Relaxed surfaces of Mo2OsIrN (Pmma)

Miller indices refer to the conventional cell with roughly a = 18.6 Å, b = 2.8 Å, c = 4.9 Å. A slab's termination, or an adsorbate's site, needn't be the most stable one. Unless it was free, the lattice is the bulk crystal's, which may come from another functional.

A (100) slab (4 Ir, 8 Mo, 4 N and 4 Os atoms), relaxed in r2SCAN:
20
Lattice="2.8058 0 0 0 4.8692 0 0 0 30.9924" pbc="T T F"
Os 0 1.634 7.385
Ir 1.403 4.055 7.354
Mo 1.403 0.817 9.41
Mo 0 3.248 9.413
N 0 1.63 10.841
N 1.403 4.054 10.839
Mo 1.403 0.816 12.246
Mo 0 3.248 12.244
Os 0 1.625 14.347
Ir 1.403 4.059 14.37
Ir 1.403 0.811 16.622
Os 0 3.244 16.646
Mo 0 1.622 18.749
Mo 1.403 4.053 18.747
N 1.403 0.815 20.153
N 0 3.239 20.152
Mo 0 1.621 21.579
Mo 1.403 4.052 21.582
Ir 1.403 0.814 23.638
Os 0 3.235 23.608

A (100) slab with N added as an adsorbate (16 Ir, 32 Mo, 17 N and 16 Os atoms), relaxed in r2SCAN with the first 40 atoms held:
81
Lattice="5.6117 4.8692 0 -5.6117 4.8692 0 0 0 30.9924" pbc="T T F"
Os 0 1.634 6.135
Ir -4.209 4.055 6.104
Ir -1.403 4.055 6.104
Ir 1.403 4.055 6.104
Ir 4.209 4.055 6.104
Os -2.806 6.504 6.135
Os 0 6.504 6.135
Os 2.806 6.504 6.135
Mo -2.806 3.248 8.163
Mo 0 3.248 8.163
Mo 2.806 3.248 8.163
Mo -4.209 5.686 8.16
Mo -1.403 5.686 8.16
Mo 1.403 5.686 8.16
Mo 4.209 5.686 8.16
Mo 0 8.117 8.163
N 0 1.63 9.591
N -4.209 4.054 9.589
N -1.403 4.054 9.589
N 1.403 4.054 9.589
N 4.209 4.054 9.589
N -2.806 6.499 9.591
N 0 6.499 9.591
N 2.806 6.499 9.591
Mo -2.806 3.248 10.994
Mo 0 3.248 10.994
Mo 2.806 3.248 10.994
Mo -4.209 5.685 10.996
Mo -1.403 5.685 10.996
Mo 1.403 5.685 10.996
Mo 4.209 5.685 10.996
Mo 0 8.117 10.994
Os 0 1.625 13.097
Ir -4.209 4.059 13.12
Ir -1.403 4.059 13.12
Ir 1.403 4.059 13.12
Ir 4.209 4.059 13.12
Os -2.806 6.495 13.097
Os 0 6.495 13.097
Os 2.806 6.495 13.097
Os -2.804 3.236 15.399
Os 0.003 3.24 15.399
Os 2.803 3.24 15.399
Ir -4.209 5.678 15.374
Ir -1.403 5.677 15.376
Ir 1.403 5.676 15.375
Ir 4.209 5.677 15.376
Os -0.002 8.106 15.399
Mo 0 1.621 17.503
Mo -4.209 4.048 17.49
Mo -1.401 4.051 17.501
Mo 1.403 4.052 17.501
Mo 4.207 4.051 17.501
Mo -2.806 6.491 17.503
Mo 0 6.485 17.503
Mo 2.806 6.485 17.503
N -2.799 3.234 18.903
N 0.006 3.24 18.919
N 2.8 3.24 18.919
N -4.209 5.672 18.895
N -1.41 5.685 18.897
N 1.403 5.681 18.925
N 4.216 5.685 18.897
N -0.007 8.103 18.903
Mo 0.012 1.615 20.337
Mo -4.209 4.032 20.319
Mo -1.405 4.059 20.334
Mo 1.403 4.059 20.346
Mo 4.21 4.059 20.334
Mo -2.818 6.484 20.337
Mo -0.013 6.49 20.331
Mo 2.819 6.49 20.331
Os -2.761 3.228 22.363
Os -0.094 3.195 22.427
Os 2.899 3.195 22.427
Ir -4.209 5.566 22.395
Ir -1.479 5.722 22.398
Ir 4.285 5.722 22.398
Os -0.045 8.097 22.363
Ir 1.403 5.792 22.455
N 1.403 4.023 23.334

A (100) slab with N added as an adsorbate (16 Ir, 32 Mo, 17 N and 16 Os atoms), relaxed in r2SCAN with the first 40 atoms held:
81
Lattice="5.6117 4.8692 0 -5.6117 4.8692 0 0 0 30.9924" pbc="T T F"
Os 0 1.634 6.135
Ir -4.209 4.055 6.104
Ir -1.403 4.055 6.104
Ir 1.403 4.055 6.104
Ir 4.209 4.055 6.104
Os -2.806 6.504 6.135
Os 0 6.504 6.135
Os 2.806 6.504 6.135
Mo -2.806 3.248 8.163
Mo 0 3.248 8.163
Mo 2.806 3.248 8.163
Mo -4.209 5.686 8.16
Mo -1.403 5.686 8.16
Mo 1.403 5.686 8.16
Mo 4.209 5.686 8.16
Mo 0 8.117 8.163
N 0 1.63 9.591
N -4.209 4.054 9.589
N -1.403 4.054 9.589
N 1.403 4.054 9.589
N 4.209 4.054 9.589
N -2.806 6.499 9.591
N 0 6.499 9.591
N 2.806 6.499 9.591
Mo -2.806 3.248 10.994
Mo 0 3.248 10.994
Mo 2.806 3.248 10.994
Mo -4.209 5.685 10.996
Mo -1.403 5.685 10.996
Mo 1.403 5.685 10.996
Mo 4.209 5.685 10.996
Mo 0 8.117 10.994
Os 0 1.625 13.097
Ir -4.209 4.059 13.12
Ir -1.403 4.059 13.12
Ir 1.403 4.059 13.12
Ir 4.209 4.059 13.12
Os -2.806 6.495 13.097
Os 0 6.495 13.097
Os 2.806 6.495 13.097
Os -2.808 3.238 15.4
Os 0 3.235 15.397
Os 2.808 3.238 15.4
Ir -4.211 5.678 15.373
Ir -1.405 5.675 15.375
Ir 1.405 5.675 15.375
Ir 4.211 5.678 15.373
Os 0 8.107 15.397
Mo 0 1.621 17.497
Mo -1.404 4.046 17.498
Mo 1.404 4.046 17.498
Mo -4.21 4.052 17.502
Mo 4.21 4.052 17.502
Mo -2.809 6.487 17.503
Mo 0 6.485 17.494
Mo 2.809 6.487 17.503
N -2.814 3.239 18.899
N 0 3.234 18.922
N 2.814 3.239 18.899
N -4.213 5.686 18.921
N -1.409 5.676 18.903
N 1.409 5.676 18.903
N 4.213 5.686 18.921
N 0 8.094 18.894
Mo 0 1.621 20.331
Mo -1.414 4.049 20.327
Mo 1.414 4.049 20.327
Mo -4.216 4.054 20.341
Mo 4.216 4.054 20.341
Mo -2.803 6.497 20.337
Mo 0 6.463 20.318
Mo 2.803 6.497 20.337
Os -2.881 3.284 22.367
Os 0 3.343 22.427
Os 2.881 3.284 22.367
Ir -1.422 5.667 22.401
Ir 1.422 5.667 22.401
Os 0 7.998 22.359
Ir -4.105 5.637 22.464
Ir 4.105 5.637 22.464
N 0 1.67 23.346

A (100) slab with O added as an adsorbate (16 Ir, 32 Mo, 16 N, 1 O and 16 Os atoms), relaxed in r2SCAN with the first 40 atoms held:
81
Lattice="5.6117 4.8692 0 -5.6117 4.8692 0 0 0 30.9924" pbc="T T F"
Os 0 1.634 6.135
Ir -4.209 4.055 6.104
Ir -1.403 4.055 6.104
Ir 1.403 4.055 6.104
Ir 4.209 4.055 6.104
Os -2.806 6.504 6.135
Os 0 6.504 6.135
Os 2.806 6.504 6.135
Mo -2.806 3.248 8.163
Mo 0 3.248 8.163
Mo 2.806 3.248 8.163
Mo -4.209 5.686 8.16
Mo -1.403 5.686 8.16
Mo 1.403 5.686 8.16
Mo 4.209 5.686 8.16
Mo 0 8.117 8.163
N 0 1.63 9.591
N -4.209 4.054 9.589
N -1.403 4.054 9.589
N 1.403 4.054 9.589
N 4.209 4.054 9.589
N -2.806 6.499 9.591
N 0 6.499 9.591
N 2.806 6.499 9.591
Mo -2.806 3.248 10.994
Mo 0 3.248 10.994
Mo 2.806 3.248 10.994
Mo -4.209 5.685 10.996
Mo -1.403 5.685 10.996
Mo 1.403 5.685 10.996
Mo 4.209 5.685 10.996
Mo 0 8.117 10.994
Os 0 1.625 13.097
Ir -4.209 4.059 13.12
Ir -1.403 4.059 13.12
Ir 1.403 4.059 13.12
Ir 4.209 4.059 13.12
Os -2.806 6.495 13.097
Os 0 6.495 13.097
Os 2.806 6.495 13.097
Os -2.808 3.239 15.398
Os -0.002 3.236 15.397
Os 2.808 3.236 15.397
Ir -4.209 5.675 15.374
Ir -1.403 5.676 15.374
Ir 1.403 5.677 15.373
Ir 4.209 5.676 15.374
Os 0.002 8.108 15.398
Mo 0 1.616 17.502
Mo -1.404 4.05 17.5
Mo 1.403 4.048 17.49
Mo 4.21 4.05 17.5
Mo -4.209 4.051 17.499
Mo -2.805 6.485 17.502
Mo 0.001 6.489 17.504
Mo 2.805 6.489 17.504
N -2.812 3.238 18.918
N -0.006 3.234 18.903
N 2.812 3.234 18.903
N -4.209 5.677 18.923
N -1.398 5.683 18.897
N 1.403 5.672 18.896
N 4.204 5.683 18.897
N 0.007 8.108 18.918
Mo -0.005 1.619 20.328
Mo 1.403 4.035 20.321
Mo -4.209 4.055 20.344
Mo -1.405 4.055 20.335
Mo 4.21 4.055 20.335
Mo -2.801 6.489 20.328
Mo 0.007 6.484 20.337
Mo 2.799 6.484 20.337
Os -2.706 3.185 22.422
Os -0.052 3.221 22.363
Os 2.858 3.221 22.363
Ir 1.403 5.577 22.395
Ir -1.345 5.722 22.395
Ir 4.151 5.722 22.395
Ir -4.209 5.816 22.45
Os -0.1 8.054 22.422
O -4.209 4.02 23.464

A (100) slab with O added as an adsorbate (16 Ir, 32 Mo, 16 N, 1 O and 16 Os atoms), relaxed in r2SCAN with the first 40 atoms held:
81
Lattice="5.6117 4.8692 0 -5.6117 4.8692 0 0 0 30.9924" pbc="T T F"
Os 0 1.634 6.135
Ir -4.209 4.055 6.104
Ir -1.403 4.055 6.104
Ir 1.403 4.055 6.104
Ir 4.209 4.055 6.104
Os -2.806 6.504 6.135
Os 0 6.504 6.135
Os 2.806 6.504 6.135
Mo -2.806 3.248 8.163
Mo 0 3.248 8.163
Mo 2.806 3.248 8.163
Mo -4.209 5.686 8.16
Mo -1.403 5.686 8.16
Mo 1.403 5.686 8.16
Mo 4.209 5.686 8.16
Mo 0 8.117 8.163
N 0 1.63 9.591
N -4.209 4.054 9.589
N -1.403 4.054 9.589
N 1.403 4.054 9.589
N 4.209 4.054 9.589
N -2.806 6.499 9.591
N 0 6.499 9.591
N 2.806 6.499 9.591
Mo -2.806 3.248 10.994
Mo 0 3.248 10.994
Mo 2.806 3.248 10.994
Mo -4.209 5.685 10.996
Mo -1.403 5.685 10.996
Mo 1.403 5.685 10.996
Mo 4.209 5.685 10.996
Mo 0 8.117 10.994
Os 0 1.625 13.097
Ir -4.209 4.059 13.12
Ir -1.403 4.059 13.12
Ir 1.403 4.059 13.12
Ir 4.209 4.059 13.12
Os -2.806 6.495 13.097
Os 0 6.495 13.097
Os 2.806 6.495 13.097
Os -2.807 3.238 15.398
Os 0 3.235 15.399
Os 2.807 3.238 15.398
Ir -4.211 5.677 15.375
Ir -1.405 5.675 15.375
Ir 1.405 5.675 15.375
Ir 4.211 5.677 15.375
Os 0 8.107 15.397
Mo 0 1.619 17.498
Mo -1.405 4.047 17.501
Mo 1.405 4.047 17.501
Mo -4.21 4.052 17.502
Mo 4.21 4.052 17.502
Mo -2.808 6.487 17.505
Mo 0 6.485 17.493
Mo 2.808 6.487 17.505
N -2.809 3.234 18.898
N 0 3.233 18.925
N 2.809 3.234 18.898
N -4.212 5.683 18.921
N -1.408 5.678 18.903
N 1.408 5.678 18.903
N 4.212 5.683 18.921
N 0 8.097 18.891
Mo 0 1.62 20.327
Mo -4.211 4.054 20.341
Mo -1.399 4.055 20.333
Mo 1.399 4.055 20.333
Mo 4.211 4.054 20.341
Mo -2.804 6.49 20.341
Mo 0 6.475 20.314
Mo 2.804 6.49 20.341
Os -2.869 3.28 22.362
Os 0 3.333 22.415
Os 2.869 3.28 22.362
Ir -4.123 5.632 22.446
Ir 4.123 5.632 22.446
Ir -1.407 5.665 22.399
Ir 1.407 5.665 22.399
Os 0 8.031 22.357
O 0 1.72 23.548
